Relaxed surfaces of GeNb2Te4 (P21/c)

Miller indices refer to the conventional cell with roughly a = 6.5 Å, b = 7.9 Å, c = 15.1 Å, beta = 108.5°. A slab's termination, or an adsorbate's site, needn't be the most stable one. Unless it was free, the lattice is the bulk crystal's, which may come from another functional.

A (001) slab (4 Ge, 8 Nb and 16 Te atoms), relaxed in r2SCAN+rVV10:
28
Lattice="6.4828 0 0 0 7.9474 0 0 0 25.7511" pbc="T T F"
Te 0.099 2.063 7.389
Te 2.867 3.892 7.386
Te 6.109 6.042 7.39
Te 3.338 7.865 7.39
Nb 5.41 0.275 9.284
Nb 2.169 1.71 9.281
Ge 4.724 2.98 9.27
Nb 0.796 4.248 9.28
Nb 4.036 5.684 9.28
Ge 1.481 6.952 9.278
Te 0.09 2.077 11.169
Te 2.878 3.886 11.167
Te 6.112 6.037 11.174
Te 3.329 7.858 11.173
Te 0.629 0.089 14.578
Te 4.33 1.91 14.577
Te 1.081 4.061 14.584
Te 3.869 5.87 14.582
Ge 2.478 0.995 16.473
Nb 6.405 2.263 16.471
Nb 3.162 3.699 16.471
Ge 5.717 4.968 16.481
Nb 1.789 6.238 16.47
Nb 5.031 7.673 16.467
Te 0.62 0.082 18.361
Te 4.333 1.906 18.361
Te 1.091 4.056 18.365
Te 3.859 5.884 18.363
